Relaxed surfaces of In4GeS3 (I4/mmm)

Miller indices refer to the conventional cell with roughly a = 5.7 Å, c = 11.3 Å. A slab's termination, or an adsorbate's site, needn't be the most stable one. Unless it was free, the lattice is the bulk crystal's, which may come from another functional.

A (001) slab (3 Ge, 12 In and 9 S atoms), relaxed in r2SCAN with the first 8 atoms held:
24
Lattice="5.6243 0 0 0 5.6243 0 0 0 28.3676" pbc="T T F"
In 0 0 12.823
S 2.812 0 12.797
S 0 2.812 12.797
In 2.812 2.812 12.77
Ge 0 0 15.597
In 2.812 0 15.597
In 0 2.812 15.597
S 2.812 2.812 15.597
S 2.812 0 7.047
S 0 2.812 7.047
In 0 0 7.194
In 2.812 2.812 7.295
In 2.812 0 9.87
In 0 2.812 9.87
S 0 0 10.007
Ge 2.812 2.812 10.046
In 0 0 18.328
S 2.812 0 18.375
S 0 2.812 18.375
In 2.812 2.812 18.569
S 0 0 20.886
In 2.812 0 21.158
In 0 2.812 21.158
Ge 2.812 2.812 21.318

A (101) slab (3 Ge, 12 In and 9 S atoms), relaxed in r2SCAN with the first 8 atoms held:
24
Lattice="5.6243 0 0 -2.8122 6.2669 0 0 0 28.174" pbc="T T F"
In 0 3.743 12.196
Ge 2.812 3.743 12.196
In 2.812 6.222 13.441
S 0 6.246 13.453
S 0 2.481 14.709
In 2.812 2.481 14.709
In 0 5.007 15.978
S 2.812 4.984 15.966
In 0 6.086 7.103
Ge 2.812 6.135 7.131
S 2.812 2.076 8.512
In 0 2.159 8.505
S 0 4.592 9.372
In 2.812 4.835 9.569
S 0 1.081 10.951
In 2.812 1.326 11.021
Ge 2.812 1.336 17.175
In 0 1.017 17.437
S 0 3.659 18.739
In 2.812 3.433 18.891
In 0 6.165 19.5
S 2.812 5.813 19.759
S 2.812 1.908 21.003
In 0 2.721 21.558

A (105) slab (10 Ge, 40 In and 30 S atoms), relaxed in r2SCAN with the first 28 atoms held:
80
Lattice="11.2486 0 0 -2.8122 15.1351 0 0 0 24.7704" pbc="T T F"
In 0 1.532 10.812
S 2.812 1.532 10.812
In 5.624 1.532 10.812
S 8.436 1.532 10.812
S 0 7.793 11.332
S 5.624 7.793 11.332
In 2.812 7.803 11.357
In 8.436 7.803 11.357
In 0 14.055 11.853
Ge 2.812 14.055 11.853
In 5.624 14.055 11.853
Ge 8.436 14.055 11.853
In 0 5.171 12.348
In 5.624 5.171 12.348
S 2.812 5.181 12.373
S 8.436 5.181 12.373
S 0 11.442 12.893
In 2.812 11.442 12.893
S 5.624 11.442 12.893
In 8.436 11.442 12.893
S 0 2.568 13.414
In 2.812 2.578 13.438
S 5.624 2.568 13.414
In 8.436 2.578 13.438
In 0 8.83 13.934
Ge 2.812 8.83 13.934
In 5.624 8.83 13.934
Ge 8.436 8.83 13.934
In -0.172 2.97 7.033
S 8.369 3.088 7.162
Ge 5.636 8.886 7.318
In 2.811 9.227 7.648
In 8.446 9.213 7.666
Ge -0.005 9.258 7.812
S 10.686 0.318 7.979
In 2.97 0.444 8.045
S 5.949 0.084 8.071
In 8.29 0.857 8.213
In 5.631 6.657 8.805
In 0.013 6.772 8.851
S 8.434 6.822 8.961
S 2.829 6.898 8.965
S 0.248 13.016 9.186
S 5.546 12.716 9.335
In 8.252 13.134 9.265
In 2.898 13.046 9.409
In 8.416 4.159 9.54
In 5.649 10.171 9.686
In 2.813 4.143 9.803
Ge 0.015 4.196 9.812
Ge 5.616 4.158 9.871
S 2.873 10.398 10.098
S 8.378 10.25 10.189
In 0 10.522 10.262
S 2.848 0.036 14.393
In 2.779 14.818 14.53
S 5.623 14.849 14.498
In -2.759 14.905 14.485
S -0.038 6.172 14.73
S 5.655 6.162 14.695
In 2.784 6.209 14.892
In 8.359 6.271 15
In 5.688 12.238 15.301
S 3.114 12.392 15.54
S 8.305 12.461 15.45
Ge 2.815 3.703 15.948
In 5.605 3.396 16.019
Ge 8.432 3.712 15.953
In 0.021 3.411 16.05
In 8.323 9.551 16.506
In 8.441 1.157 16.628
In 2.911 9.862 16.71
S 5.864 10.187 16.741
In -0.364 12.625 16.679
S 5.834 0.781 16.845
S 11.048 0.794 16.842
S -0.415 9.95 16.769
In 2.822 0.857 17.069
S 8.427 7.214 17.436
In -0.139 7.236 17.612
